Relaxed structures: amorphous Si74Ba20Zr6 oxide

A learned potential made each cell by melting and quenching, and DFT then relaxed it at 0 K.

A cell of the glass, with its volume free (Ba7O63Si26Zr2), relaxed in r2SCAN+rVV10:
98
Lattice="11.4592 0 0 0 11.4592 0 0 0 11.4592" pbc="T T T"
O 10.123 6.684 0.181
O 1.783 3.079 0.37
O 4.166 8.714 0.42
Ba 8.043 10.509 0.498
O 9.238 1.632 0.616
O 10.359 10.023 0.704
O 1.048 5.47 0.809
Si 5.539 7.987 0.89
O 5.412 3.787 0.987
Si 11.32 6.473 1.308
O 5.286 6.442 1.38
Si 1.738 4.146 1.57
O 0.387 7.939 1.668
Si 4.765 4.986 1.839
O 2.208 11.453 1.852
O 3.203 4.738 1.995
Si 10.784 9.188 1.977
Si 9.69 1.378 2.2
O 11.261 1.086 2.277
Ba 8.124 6.571 2.288
O 5.976 8.858 2.264
O 10.532 5.762 2.527
Si 0.951 0.052 2.8
O 8.648 0.289 2.78
O 0.886 3.719 2.838
O 9.485 8.591 2.778
O 9.397 2.763 3.03
O 0.128 10.109 3.091
O 5.455 4.872 3.338
Ba 6.902 2.038 3.773
Zr 10.652 4.221 3.789
Si 5.566 8.806 3.825
O 4.813 7.401 4.044
O 1.338 0.55 4.322
O 8.784 5.042 4.502
O 4.876 10.127 4.53
Si 5.151 5.901 4.584
O 6.934 9.009 4.772
Ba 9.644 9.801 5.081
O 0.252 4.817 5.309
O 2.05 9.685 5.324
O 3.891 5.346 5.4
O 6.521 6.061 5.411
O 1.341 7.314 5.63
Si 6.158 10.245 5.619
Si 1.899 11.275 5.629
O 6.927 0.163 5.677
Si 7.712 4.93 5.71
O 6.981 3.511 5.81
O 3.149 0.787 6.168
Si 0.702 5.979 6.306
Si 2.178 8.534 6.536
O 0.738 11.373 6.803
Si 3.415 5.896 6.86
O 3.516 7.517 6.888
O 8.828 8.099 6.894
O 9.457 2.19 6.967
O 8.319 5.461 7.138
O 5.751 9.695 7.113
O 1.935 5.378 7.232
O 10.853 6.323 7.167
Si 9.344 6.725 7.472
O 3.05 9.823 7.451
Si 3.479 1.278 7.674
O 1.018 8.531 7.732
Ba 7.057 1.9 7.755
O 4.241 2.695 7.815
O 4.515 5.261 7.893
Si 4.473 10.067 8.068
Si 10.214 2.301 8.341
O 4.571 0.236 8.355
Si 0.822 0.267 8.382
O 2.127 1.269 8.588
O 11.399 3.367 8.611
O 10.886 0.873 8.834
Ba 6.477 7.093 8.819
Si 4.235 3.989 8.881
O 9.215 6.698 9.149
Si 0.981 8.943 9.286
O 1.138 10.555 9.442
O 9.021 2.439 9.522
O 4.672 9.264 9.451
O 2.866 3.993 9.653
O 0.331 6.023 9.74
O 5.619 3.819 9.764
O 11.002 8.486 9.855
Si 10.531 6.952 10.074
Zr 0.85 4.175 10.175
O 4.405 6.749 10.155
O 2.201 8.35 10.152
Si 3.772 8.166 10.372
Si 9.193 2.934 11.077
O 5.998 1.551 11.153
Si 6.204 3.123 11.169
O 10.505 3.819 11.217
Ba 3.164 0.843 11.335
O 7.745 3.685 11.375
O 6.848 8.065 11.445

A cell of the glass, with its volume free (Ba7O63Si26Zr2), relaxed in r2SCAN+rVV10:
98
Lattice="11.4249 0 0 0 11.4249 0 0 0 11.4249" pbc="T T T"
O 6.93 2.62 0.183
Si 0.683 0.137 0.307
Si 4.591 6.483 0.31
O 5.056 4.974 0.473
Si 10.32 9.135 0.497
O 2.44 3.681 0.559
O 8.785 9.685 0.554
O 2.131 10.887 0.672
O 5.812 7.515 0.882
O 8.791 0.919 0.973
O 3.334 6.89 1.376
O 3.894 1.358 1.571
Si 8.327 10.894 1.564
O 6.737 10.848 1.663
O 0.118 0.753 1.753
Si 3.217 11.406 1.834
Si 1.964 4.017 2.039
O 0.597 4.915 1.964
O 10.868 9.039 2.009
O 4.209 10.141 2.051
Ba 5.443 3.182 2.283
Ba 9.653 3.056 2.534
Si 6.176 7.404 2.46
O 7.661 6.834 2.586
Si 5.652 10.361 2.8
O 1.55 2.676 2.867
O 9.909 5.842 2.871
Si 3.556 6.446 2.946
O 2.996 4.878 2.99
O 9.112 10.691 2.994
Si 1.024 1.156 3.067
O 2.209 0.076 3.2
O 5.18 6.307 3.15
O 6.09 8.823 3.236
Si 0.053 5.743 3.26
Si 10.171 9.493 3.406
O 0.598 7.162 3.609
O 7.596 3.859 3.733
Si 8.832 6.775 3.672
O 3.074 7.517 4.043
O 9.297 8.278 4.042
O 5.637 11.285 4.067
O 11.388 1.298 4.308
O 11.336 9.859 4.443
O 0.202 4.67 4.493
Zr 1.493 8.559 4.805
O 8.547 6.009 5.045
Si 7.84 4.525 5.168
Si 0.071 1.409 5.941
O 8.949 3.534 5.893
Si 0.785 4.412 5.983
O 2.653 9.729 5.992
O 6.586 4.819 6.119
Ba 5.426 9.835 6.098
O 2.366 4.71 6.164
O 0.563 2.872 6.354
O 0.526 7.861 6.421
O 1.038 0.297 6.515
O 10.025 1.255 6.645
O 6.08 7.523 6.807
Si 9.039 2.511 7.129
O 0.019 5.366 7.054
Si 6.116 5.98 7.222
Si 2.139 10.706 7.205
O 4.575 5.4 7.415
O 7.621 1.82 7.453
O 3.478 0.121 7.623
Si 3.04 5.137 7.616
Si 0.687 6.755 7.584
Ba 10.152 9.799 7.675
O 7.492 10.575 7.927
O 2.243 6.533 7.99
O 9.571 3.274 8.433
O 1.354 9.963 8.37
Si 7.226 0.611 8.499
O 6.826 5.744 8.638
O 5.674 0.951 8.816
O 2.862 4.013 8.759
O 11.4 7.238 8.943
Si 4.194 0.273 9.127
O 8.982 8.061 9.176
Ba 6.454 8.321 9.528
Ba 5.569 3.813 9.659
O 4.353 10.223 9.712
O 8.14 0.915 9.841
Si 10.126 3.928 9.81
Si 10.012 7.049 9.817
O 3.422 1.472 9.891
O 0.287 3.882 9.861
O 9.646 5.481 9.998
Zr 1.981 2.858 10.227
O 4.247 6.985 10.272
Ba 2.362 8.651 10.358
O 0.724 1.294 10.658
O 9.457 3 11.012
Si 8.239 1.879 11.149
O 11.216 10.286 11.178
O 10.492 7.68 11.271

A cell of the glass, with its volume free (Ba7O63Si26Zr2), relaxed in r2SCAN+rVV10:
98
Lattice="11.57 0 0 0 11.57 0 0 0 11.57" pbc="T T T"
O 9.491 10.486 0.446
O 7.982 8.34 0.606
Ba 8.127 1.286 0.83
O 2.285 1.12 0.939
Si 1.304 2.439 0.86
O 5.492 8.106 1.141
O 11.36 1.953 1.223
O 7.633 4.025 1.359
O 6.487 10.57 1.353
Si 6.798 9.023 1.498
O 0.651 8.614 1.561
O 5.316 5.474 1.703
O 3.146 7.142 1.7
O 1.743 3.51 2.045
Si 4.692 6.949 1.993
O 3.464 10.786 2.256
Si 2.347 0.313 2.425
Si 6.659 4.741 2.359
Si 11.164 1.239 2.708
O 0.737 11.563 2.707
O 9.727 0.668 2.965
Zr 1.602 7.413 2.955
Ba 10.236 9.746 2.97
O 7.406 6.024 3.133
O 7.257 8.71 3.098
O 2.709 1.566 3.433
O 11.25 6.676 3.439
O 6.135 3.707 3.513
Si 1.714 2.836 3.558
O 5.132 7.309 3.574
O 0.18 2.334 3.777
Si 6.737 7.317 3.819
O 2.657 6.146 4.117
O 1.55 8.899 4.217
Ba 5.287 11.026 4.246
O 2.175 3.715 4.814
Si 10.68 6.781 4.919
Si 5.612 3.394 4.999
O 2.923 11.099 5.034
O 5.034 1.934 5.192
Si 3.016 5.051 5.184
O 9.728 8.174 5.153
O 4.564 4.623 5.431
O 7.126 7.369 5.399
Si 1.849 10.002 5.351
O 9.448 5.873 5.575
O 0.397 10.77 5.571
O 0.347 6.838 5.952
Si 8.623 7.241 6
O 6.798 3.627 6.128
O 0.638 1.867 6.447
O 9.981 0.468 6.531
Si 0.007 0.355 6.646
O 2.563 5.558 6.685
O 7.451 1.041 6.76
O 2.274 9.239 6.794
O 4.795 10.418 6.854
Ba 3.546 1.102 7.104
O 0.234 4.526 7.147
Si 1.025 5.948 7.094
Si 7.106 2.555 7.306
Si 8.664 0.173 7.418
O 8.371 10.159 7.408
Si 0.448 2.997 7.625
O 8.589 7.576 7.577
Si 3.871 9.389 7.639
O 4.399 7.939 7.958
O 8.387 3.123 8.118
O 0.685 11.453 8.05
Ba 4.975 5.664 8.154
O 10.72 9.085 8.199
O 5.788 2.428 8.269
Si 9.123 8.985 8.267
O 1.893 2.946 8.392
O 1.039 6.847 8.456
O 10.867 2.486 8.586
Zr 1.064 9.612 8.654
O 8.946 0.713 8.928
O 3.133 10.096 8.96
Si 9.369 2.299 9.165
Si 2.435 3.529 9.818
O 2.383 5.145 9.788
O 8.561 9.061 9.776
Si 5.606 2.848 9.927
O 3.928 2.987 9.894
Si 0.956 6.02 9.933
O 6.244 4.309 10.026
O 11.201 5.217 10.089
O 9.179 2.764 10.643
O 0.853 9.648 10.619
O 5.916 1.583 10.844
Ba 8.72 5.231 10.947
O 1.449 3.019 10.965
O 1.277 7.135 11.055
O 10.393 8.052 11.326
Si 9.143 9.126 11.305
Ba 4.337 11.041 11.37
Si 0.408 8.41 11.561

A cell of the glass, with its volume free (Ba7O63Si26Zr2), relaxed in r2SCAN+rVV10:
98
Lattice="11.3806 0 0 0 11.3806 0 0 0 11.3806" pbc="T T T"
Si 7.911 11.216 0.008
Si 9.208 8.627 0.243
O 4.346 5.419 0.296
O 4.701 9.389 0.378
Ba 3.04 1.525 0.491
O 0.395 0.645 0.695
O 10.516 9.518 0.659
O 2.035 5.102 1.25
Si 9.678 3.792 1.251
O 8.686 7.602 1.377
O 7.504 0.314 1.504
O 2.555 10.45 1.53
O 9.885 2.22 1.613
O 8.224 4.312 1.743
Si 3.594 5.087 1.681
Si 4.03 9.934 1.769
Si 11.207 1.379 2.047
Ba 1.283 7.883 2.008
O 4.004 3.581 2.21
O 10.762 4.58 2.19
O 4.999 11.189 2.23
O 6.193 7.369 2.287
O 0.986 2.492 2.473
Si 6.395 0.501 2.66
Si 7.748 7.608 2.732
O 3.825 6.199 2.849
O 6.008 2.047 2.948
O 4.057 8.753 2.895
O 10.932 0.233 3.086
O 6.145 4.674 3.155
Si 7.743 4.784 3.231
Si 0.248 3.739 3.288
Si 4.87 7.392 3.322
Si 5.164 3.389 3.359
O 8.221 6.296 3.546
O 7.869 8.968 3.537
O 11.095 8.951 3.517
Si 10.888 10.373 4.137
O 6.944 11.312 4.078
O 10.638 2.825 4.236
O 0.953 4.82 4.259
O 8.259 3.857 4.428
Si 7.865 10.089 4.726
O 4.585 3.371 4.82
O 5.18 7.293 4.864
O 9.417 10.566 4.865
Si 9.521 3.347 5.3
O 0.508 10.695 5.38
O 3.233 10.924 5.73
Si 0.497 4.973 5.867
Ba 5.131 1.214 5.992
O 10.305 4.559 6.046
O 7.354 9.703 6.165
O 8.924 2.259 6.296
O 0.631 6.503 6.337
Si 1.773 11.209 6.277
Ba 4.069 5.406 6.382
O 1.527 1.381 6.688
O 1.537 4.08 6.67
Ba 4.838 9.162 7.017
O 2.713 7.836 7.11
Ba 9.972 9.813 7.432
Si 1.451 7.082 7.655
O 1.443 10.394 7.692
O 3.877 2.956 7.752
Si 8.666 1.902 7.885
O 7.026 1.783 8.04
Zr 1.828 2.683 8.15
O 9.439 0.596 8.278
O 5.078 0.1 8.356
O 1.97 5.892 8.649
O 0.202 7.776 8.551
O 9.008 3.26 8.725
O 5.219 4.908 8.932
O 10.136 5.595 9.032
Si 6.02 1.08 9.146
Si 4.437 3.545 9.181
Si 1.767 10.811 9.219
O 0.249 3.364 9.258
O 2.075 0.997 9.435
Si 10.197 4.022 9.49
O 5.017 8.144 9.472
Si 10.842 6.883 9.726
O 2.967 9.924 9.812
O 5.238 2.317 9.944
O 2.991 3.693 9.99
O 0.321 10.477 9.959
O 6.885 0.413 10.339
O 9.565 7.807 10.262
Si 3.916 8.754 10.453
Zr 2.379 5.7 10.615
Ba 6.432 6.377 10.615
O 0.425 6.473 10.935
O 2.887 7.614 11.008
O 9.442 0.26 11.058
O 9.793 4.07 11.076
O 7.938 9.58 11.299
Si 10.884 10.939 11.255

A cell of the glass, with its volume free (Ba7O63Si26Zr2), relaxed in r2SCAN+rVV10:
98
Lattice="11.4406 0 0 0 11.4406 0 0 0 11.4406" pbc="T T T"
Si 1.377 7.302 0.059
Si 10.497 9.182 0.196
O 7.556 0.954 0.259
O 5.104 0.15 0.422
Si 8.912 1.783 0.472
O 10.76 4.624 0.63
O 7.186 7.457 0.622
Si 6.573 11.071 0.578
O 0.816 1.681 0.663
O 8.47 3.312 0.822
Ba 2.656 11.331 0.848
O 9.704 8.052 0.996
O 11.087 10.482 0.992
Si 9.45 4.389 1.549
Ba 2.001 3.932 1.626
O 9.712 1.244 1.739
O 1.227 6.977 1.653
Si 8.406 7.327 1.682
O 8.674 5.74 1.802
O 6.838 10.322 2.005
Si 10.461 11.364 2.232
O 3.194 1.78 2.398
O 9.392 10.38 2.872
O 10.012 3.81 2.953
Si 0.955 7.266 3.249
O 8.23 7.877 3.155
O 0.087 0.388 3.369
O 5.469 2.623 3.413
O 7.522 0.897 3.477
O 11.202 8.266 3.59
Si 6.896 10.815 3.551
Si 3.832 2.434 3.699
O 2.401 7.79 3.813
O 0.647 5.829 4.024
O 3.232 3.864 4.062
O 5.35 11.056 4.098
Si 6.771 2.131 4.187
Zr 9.424 9.015 4.318
O 7.765 3.371 4.387
Si 9.383 3.485 4.403
O 7.558 9.924 4.734
Si 10.999 0.73 4.886
O 9.912 2.014 4.864
O 3.794 1.479 5.099
O 9.602 4.778 5.348
Si 2.694 7.852 5.416
Si 5.016 0.464 5.454
O 10.333 10.839 5.548
Si 0.859 5.57 5.64
O 0.796 1.367 5.712
O 6.303 1.532 5.679
O 9.072 7.537 5.849
O 1.046 4.016 6.028
O 2.258 6.349 5.989
O 4.171 8.172 5.975
O 1.833 9.072 6.064
Si 9.558 6.07 6.358
O 11.174 6.259 6.605
Ba 3.813 4.14 6.664
O 4.868 10.954 6.729
Si 0.663 2.595 6.807
Ba 6.665 8.515 6.849
Zr 3.34 9.694 7.377
Ba 8.553 1.395 7.527
O 10.722 2.572 7.54
O 8.59 5.7 7.614
O 1.996 2.408 7.779
Ba 11.317 9.773 7.892
O 2.19 11.239 7.86
O 8.19 10.262 8.291
O 1.999 8.537 8.64
Si 2.154 1.114 8.809
O 8.034 3.351 8.908
O 5.036 4.306 8.873
O 4.44 8.76 8.859
Si 8.608 4.813 9.029
O 3.318 6.247 9.021
Si 3.214 7.823 9.43
O 10.171 5.092 9.471
O 7.573 8.023 9.488
O 0.681 0.838 9.551
Si 8.091 9.571 9.723
O 3.298 1.276 9.878
Si 4.386 5.339 9.918
O 0.6 3.402 10.192
O 7.816 5.584 10.234
O 5.424 6.579 10.331
O 9.633 9.637 10.335
Si 11.306 4.789 10.53
O 9.935 1.732 10.647
Si 6.968 6.91 10.552
Si 0.146 1.892 10.688
Ba 5.406 2.524 10.74
O 0.963 5.97 10.684
O 7.065 10.097 10.828
O 0.4 8.513 11.05
O 2.854 7.822 11.06
O 3.834 4.604 11.232

A cell of the glass, with its volume free (Ba7O65Si26Zr3), relaxed in r2SCAN+rVV10:
101
Lattice="11.4026 0 0 0 11.4026 0 0 0 11.4026" pbc="T T T"
Si 0.106 3.817 0.057
O 9.737 10.196 0.309
O 10.291 4.879 0.408
O 6.858 10.828 0.355
O 5.644 2.228 0.708
O 7.953 3.746 0.7
Si 4.313 1.298 0.843
O 5.68 5.721 0.792
O 8.132 6.483 0.791
Si 6.596 7.087 0.882
Si 8.816 5.053 1.131
O 0.816 9.77 1.072
O 3.688 8.006 1.19
O 3.179 2.378 1.336
O 0.909 3.535 1.471
Ba 3.19 5.488 1.488
Si 10.719 9.953 1.582
O 4.338 11.338 1.658
O 6.397 8.296 1.888
Si 1.876 2.517 2.29
Zr 6.26 10.388 2.258
O 10.182 8.701 2.519
O 10.461 11.288 2.509
O 1.282 1.074 2.573
O 8.951 5.039 2.738
O 6.362 0.924 3.062
Ba 2.635 9.34 3.082
O 1.464 6.213 3.246
O 7.992 10.063 3.164
Si 0.152 0.4 3.581
Si 8.992 8.915 3.596
O 2.311 3.203 3.696
O 8.139 7.45 3.866
Si 8.917 6.004 4.023
O 5.154 9.965 3.974
O 11.283 4.156 4.253
Si 0.425 5.721 4.327
Si 6.026 1.752 4.351
O 4.71 2.762 4.398
O 10.4 6.512 4.398
O 0.813 10.643 4.425
O 10.937 1.568 4.54
O 7.258 2.747 4.681
Si 3.245 3.004 5.007
O 8.136 5.234 5.212
O 9.319 9.168 5.167
Si 10.905 2.992 5.293
Si 5.274 10.531 5.469
O 5.579 0.751 5.597
Si 7.936 3.703 5.781
O 3.211 4.346 5.913
O 0.986 5.896 5.862
O 5.959 7.188 5.929
O 9.478 3.184 6.029
Zr 7.59 8.316 6.025
O 2.784 1.867 6.107
O 3.791 10.156 6.075
O 3.356 6.884 6.268
O 6.518 9.917 6.306
Si 2.403 5.619 6.542
O 0.529 3.052 6.555
Ba 11.232 9.997 6.723
Si 4.796 7.082 7.025
O 7.219 3.603 7.188
Si 1.566 2.01 7.253
Si 3.407 9.577 7.557
O 8.448 7.882 7.693
O 0.9 0.687 7.767
O 1.953 9 7.803
O 4.586 8.47 7.89
Ba 5.12 2.511 7.982
O 5.042 5.817 7.988
O 2.102 5.384 8.143
O 3.624 10.96 8.472
O 2.203 2.812 8.567
Ba 9.155 3.782 8.94
O 10.107 6.194 8.937
Si 8.741 7.034 9.073
Si 2.367 4.269 9.324
O 5.955 0.08 9.42
O 7.505 6.043 9.415
O 10.918 9.733 9.387
O 8.471 10.761 9.549
Ba 0.896 7.473 9.684
Si 4.454 11.022 9.849
Zr 5.501 5.672 9.929
O 6.354 3.741 10.029
O 3.821 4.263 9.969
O 8.917 8.196 10.22
Si 9.53 9.684 10.187
O 3.64 6.916 10.26
Si 7.3 0.085 10.392
Ba 0.954 0.296 10.403
O 1.241 4.627 10.503
O 7.722 1.66 10.558
O 4.154 9.646 10.593
O 3.83 0.884 10.692
O 11.035 2.545 10.657
O 5.935 7.736 10.849
Si 4.3 8.119 11.128
Si 6.866 2.872 11.28
